Relaxed structures: Sr2TeBr2

Films of Sr2TeBr2 with (11-20) faces were cut to different thicknesses. Each has the bulk's composition, and bare surfaces. Indices refer to the conventional cell of the ordered crystal (P-3m1). The in-plane lattice was held at the bulk's, and all atoms relaxed.

Sr2TeBr2 (P-3m1), relaxed in HSE06 (VASP):
{"group": "P-3m1", "cell": {"a": 4.696, "c": 10.039}, "sites": [["Br", "2d", "1/3", "2/3", 0.6592], ["Sr", "2d", "1/3", "2/3", 0.1952], ["Te", "1a", 0, 0, 0]]}

Sr2TeBr2 (P-3m1), relaxed in PBEsol (VASP) (doubtful: it relaxed to a cell whose proportions differ from the given one's by over 8%):
{"group": "P-3m1", "cell": {"a": 4.757, "c": 8.84}, "sites": [["Br", "2d", "1/3", "2/3", 0.6358], ["Sr", "2d", "1/3", "2/3", 0.215], ["Te", "1a", 0, 0, 0]]}

Sr2TeBr2 (P-3m1), relaxed in r2SCAN (VASP):
{"group": "P-3m1", "cell": {"a": 4.737, "c": 9.496}, "sites": [["Br", "2d", "1/3", "2/3", 0.6449], ["Sr", "2d", "1/3", "2/3", 0.2056], ["Te", "1a", 0, 0, 0]]}

The (11-20) surface of Sr2TeBr2 (P-3m1), 4.7 Å film, relaxed in HSE06 (VASP):
10
Lattice="10.0551 0 0 0 8.132 0 0 0 15.3639" pbc="T T F"
Br 3.341 0.905 6.223
Br 6.714 7.227 6.223
Te 0 4.066 6.385
Sr 8.053 1.609 7.053
Sr 2.002 6.523 7.053
Sr 2.002 2.457 8.311
Sr 8.053 5.675 8.311
Te 0 0 8.979
Br 6.714 3.161 9.14
Br 3.341 4.971 9.14

The (11-20) surface of Sr2TeBr2 (P-3m1), 4.7 Å film, relaxed in PBEsol (VASP):
10
Lattice="8.891 0 0 0 8.2272 0 0 0 15.3639" pbc="T T F"
Br 3.416 1.389 6.162
Br 5.475 6.838 6.162
Te 0 4.114 6.712
Sr 6.718 1.481 6.872
Sr 2.173 6.746 6.872
Sr 2.173 2.632 8.492
Sr 6.718 5.595 8.492
Te 0 0 8.652
Br 5.475 2.724 9.202
Br 3.416 5.503 9.202

The (11-20) surface of Sr2TeBr2 (P-3m1), 4.7 Å film, relaxed in r2SCAN (VASP):
10
Lattice="9.5337 0 0 0 8.1972 0 0 0 15.3639" pbc="T T F"
Br 3.311 1.106 6.219
Br 6.223 7.091 6.219
Te 0 4.099 6.469
Sr 7.504 1.544 6.947
Sr 2.03 6.653 6.947
Sr 2.03 2.555 8.417
Sr 7.504 5.642 8.417
Te 0 0 8.895
Br 6.223 2.993 9.145
Br 3.311 5.204 9.145

The (11-20) surface of Sr2TeBr2 (P-3m1), 7.1 Å film, relaxed in HSE06 (VASP):
15
Lattice="10.0551 0 0 0 8.132 0 0 0 17.7279" pbc="T T F"
Br 3.196 1.085 6.423
Br 6.859 7.047 6.423
Te 0 4.066 6.547
Sr 8.112 1.548 6.725
Sr 1.943 6.584 6.725
Te 0 0 8.864
Sr 1.994 2.619 8.864
Br 6.45 2.806 8.864
Br 3.605 5.326 8.864
Sr 8.061 5.513 8.864
Sr 8.112 1.548 11.003
Sr 1.943 6.584 11.003
Te 0 4.066 11.181
Br 3.196 1.085 11.305
Br 6.859 7.047 11.305

The (11-20) surface of Sr2TeBr2 (P-3m1), 7.1 Å film, relaxed in PBEsol (VASP):
15
Lattice="8.891 0 0 0 8.2272 0 0 0 17.7279" pbc="T T F"
Br 2.987 1.208 6.296
Br 5.904 7.019 6.296
Te 0 4.114 6.6
Sr 6.978 1.517 6.679
Sr 1.913 6.71 6.679
Te 0 0 8.864
Sr 1.968 2.678 8.864
Br 5.413 2.706 8.864
Br 3.478 5.521 8.864
Sr 6.923 5.549 8.864
Sr 6.978 1.517 11.048
Sr 1.913 6.71 11.048
Te 0 4.114 11.128
Br 2.987 1.208 11.431
Br 5.904 7.019 11.431

The (11-20) surface of Sr2TeBr2 (P-3m1), 7.1 Å film, relaxed in r2SCAN (VASP):
15
Lattice="9.5337 0 0 0 8.1972 0 0 0 17.7279" pbc="T T F"
Br 3.148 1.151 6.373
Br 6.385 7.047 6.373
Te 0 4.099 6.552
Sr 7.591 1.534 6.692
Sr 1.942 6.663 6.692
Te 0 0 8.864
Sr 2.01 2.661 8.864
Br 5.956 2.752 8.864
Br 3.577 5.445 8.864
Sr 7.523 5.537 8.864
Sr 7.591 1.534 11.036
Sr 1.942 6.663 11.036
Te 0 4.099 11.176
Br 3.148 1.151 11.355
Br 6.385 7.047 11.355

The (11-20) surface of Sr2TeBr2 (P-3m1), 9.5 Å film, relaxed in HSE06 (VASP):
20
Lattice="10.0551 0 0 0 8.132 0 0 0 20.0918" pbc="T T F"
Br 3.234 1.062 6.357
Br 6.821 7.07 6.357
Te 0 4.066 6.472
Sr 8.127 1.521 6.872
Sr 1.928 6.611 6.872
Sr 2.003 2.619 8.649
Sr 8.052 5.513 8.649
Te 0 0 8.985
Br 6.556 2.814 9.016
Br 3.499 5.318 9.016
Br 3.499 1.252 11.076
Te 0 4.066 11.107
Br 6.556 6.88 11.076
Sr 8.052 1.447 11.443
Sr 2.003 6.685 11.443
Sr 1.928 2.545 13.219
Sr 8.127 5.587 13.219
Te 0 0 13.62
Br 6.821 3.004 13.735
Br 3.234 5.128 13.735

The (11-20) surface of Sr2TeBr2 (P-3m1), 9.5 Å film, relaxed in PBEsol (VASP):
20
Lattice="8.891 0 0 0 8.2272 0 0 0 20.0918" pbc="T T F"
Br 3.401 1.423 6.396
Te 0 4.114 6.408
Br 5.49 6.804 6.396
Sr 6.665 1.45 6.776
Sr 2.226 6.778 6.776
Te 0 0 8.722
Sr 1.804 2.726 8.656
Sr 7.087 5.501 8.656
Br 5.694 2.853 9.12
Br 3.197 5.374 9.12
Br 3.197 1.26 10.972
Br 5.694 6.967 10.972
Sr 7.087 1.388 11.436
Te 0 4.114 11.37
Sr 1.804 6.84 11.436
Sr 2.226 2.664 13.316
Sr 6.665 5.563 13.316
Te 0 0 13.684
Br 5.49 2.691 13.696
Br 3.401 5.537 13.696

The (11-20) surface of Sr2TeBr2 (P-3m1), 9.5 Å film, relaxed in r2SCAN (VASP):
20
Lattice="9.5337 0 0 0 8.1972 0 0 0 20.0918" pbc="T T F"
Br 3.214 1.153 6.333
Br 6.32 7.044 6.333
Te 0 4.099 6.461
Sr 7.582 1.502 6.797
Sr 1.951 6.696 6.797
Sr 1.984 2.668 8.663
Sr 7.55 5.529 8.663
Te 0 0 8.934
Br 6.096 2.798 8.986
Br 3.438 5.4 8.986
Br 3.438 1.301 11.106
Br 6.096 6.896 11.106
Te 0 4.099 11.158
Sr 7.55 1.431 11.429
Sr 1.984 6.766 11.429
Sr 1.951 2.597 13.295
Sr 7.582 5.6 13.295
Te 0 0 13.631
Br 6.32 2.946 13.759
Br 3.214 5.252 13.759
